Relaxed structures: I41/amd GdVO4(110) on Pna21 CdP2(010)

3 cells of GdVO4(110) on 2 of CdP2(010), with [1-10] along [001]; the film is strained by +4.7% and +2.1% in the plane and −3.8% along its normal. The learned potential PET-MAD placed the film on the substrate, for up to three pairs of terminations. DFT then relaxed up to 6 Å on each side of the interface, with the rest of the substrate held and the rest of the film rigid, and the same atoms of each slab alone.

The strained slab of I41/amd GdVO4(110) alone (24 Gd, 96 O and 24 V atoms), relaxed in r2SCAN+rVV10:
144
Lattice="-10.3401 0 0 -5.1701 -9.9192 0 0 0 32" pbc="T T F"
O -6.183 -9.74 6.555
O -4.684 -7.267 6.551
O -11.354 -6.433 6.555
O -9.854 -3.961 6.552
O -6.184 -3.127 6.555
O -4.685 -0.654 6.552
V -5.432 -8.504 7.426
V -10.603 -5.197 7.426
V -5.433 -1.891 7.426
Gd -10.602 -8.506 7.599
Gd -5.432 -5.2 7.598
Gd -10.602 -1.893 7.598
O -14.755 -9.624 8.355
O -6.447 -7.38 8.357
O -9.585 -6.318 8.355
O -11.617 -4.073 8.357
O -4.415 -3.012 8.354
O -6.446 -0.767 8.357
O -8.957 -9.025 9.008
O -12.244 -7.981 9.011
O -3.787 -5.719 9.008
O -7.074 -4.674 9.011
O -8.957 -2.413 9.008
O -1.904 -1.368 9.011
V -13.187 -6.85 9.912
Gd -8.018 -6.85 9.894
V -8.017 -3.543 9.912
Gd -2.848 -3.544 9.894
Gd -8.017 -0.237 9.894
V -2.847 -0.237 9.912
O -7.092 -9.062 10.835
O -14.114 -7.944 10.833
O -12.262 -5.756 10.835
O -8.944 -4.637 10.833
O -7.092 -2.45 10.835
O -3.774 -1.331 10.833
O -11.53 -9.616 11.433
O -9.679 -7.39 11.43
O -6.36 -6.31 11.433
O -4.509 -4.083 11.43
O -11.53 -3.003 11.433
O -9.679 -0.777 11.43
V -10.603 -8.503 12.35
Gd -5.431 -8.503 12.35
Gd -10.601 -5.196 12.35
V -5.433 -5.196 12.35
V -10.603 -1.89 12.35
Gd -5.431 -1.89 12.35
O -9.676 -9.633 13.263
O -11.525 -7.373 13.266
O -4.506 -6.327 13.263
O -6.355 -4.066 13.266
O -9.676 -3.02 13.263
O -1.185 -0.76 13.266
O -14.11 -9.026 13.866
O -7.091 -7.98 13.87
O -8.94 -5.719 13.866
O -12.261 -4.674 13.87
O -3.769 -2.413 13.866
O -7.091 -1.367 13.87
Gd -13.186 -6.849 14.782
V -8.018 -6.85 14.782
Gd -8.016 -3.543 14.782
V -2.847 -3.543 14.782
V -8.018 -0.237 14.782
Gd -2.846 -0.237 14.782
O -12.249 -9.037 15.696
O -8.959 -7.968 15.694
O -7.079 -5.731 15.696
O -3.789 -4.662 15.694
O -1.909 -2.425 15.696
O -8.959 -1.355 15.694
O -6.375 -9.621 16.311
O -4.494 -7.386 16.306
O -11.545 -6.315 16.311
O -9.664 -4.079 16.306
O -6.375 -3.008 16.311
O -4.494 -0.773 16.306
Gd -10.601 -8.503 17.221
V -5.433 -8.503 17.221
V -10.603 -5.196 17.221
Gd -5.431 -5.196 17.221
Gd -10.601 -1.89 17.221
V -5.433 -1.89 17.221
O -14.846 -9.633 18.134
O -6.355 -7.373 18.138
O -9.676 -6.327 18.134
O -11.525 -4.066 18.138
O -4.506 -3.02 18.134
O -6.355 -0.76 18.138
O -8.94 -9.026 18.737
O -12.261 -7.98 18.742
O -3.77 -5.719 18.737
O -7.091 -4.674 18.742
O -8.94 -2.413 18.737
O -1.921 -1.367 18.742
V -13.188 -6.85 19.654
Gd -8.016 -6.849 19.654
V -8.018 -3.543 19.654
Gd -2.846 -3.543 19.654
Gd -8.016 -0.237 19.654
V -2.847 -0.237 19.654
O -7.093 -9.034 20.568
O -14.116 -7.972 20.566
O -12.263 -5.728 20.568
O -8.946 -4.665 20.566
O -7.093 -2.421 20.568
O -3.776 -1.359 20.566
O -11.535 -9.605 21.141
O -9.675 -7.399 21.137
O -6.365 -6.298 21.141
O -4.505 -4.093 21.137
O -11.535 -2.992 21.141
O -9.675 -0.787 21.137
V -10.603 -8.502 22.05
V -5.433 -5.196 22.05
V -10.603 -1.889 22.05
Gd -5.432 -8.503 22.09
Gd -10.602 -5.197 22.09
Gd -5.432 -1.891 22.09
O -9.663 -9.63 22.955
O -11.538 -7.377 22.96
O -4.493 -6.323 22.955
O -6.368 -4.07 22.96
O -9.663 -3.017 22.955
O -1.198 -0.764 22.96
O -14.205 -9.015 23.595
O -7.001 -7.991 23.595
O -9.035 -5.708 23.595
O -12.171 -4.684 23.595
O -3.865 -2.402 23.595
O -7.001 -1.378 23.595
Gd -13.189 -6.85 24.311
Gd -8.019 -3.543 24.311
Gd -2.849 -0.237 24.311
V -8.019 -6.85 24.523
V -2.849 -3.543 24.523
V -8.019 -0.237 24.523
O -12.443 -8.92 25.393
O -8.767 -8.087 25.391
O -7.273 -5.614 25.393
O -3.597 -4.781 25.391
O -2.103 -2.307 25.393
O -8.767 -1.475 25.391
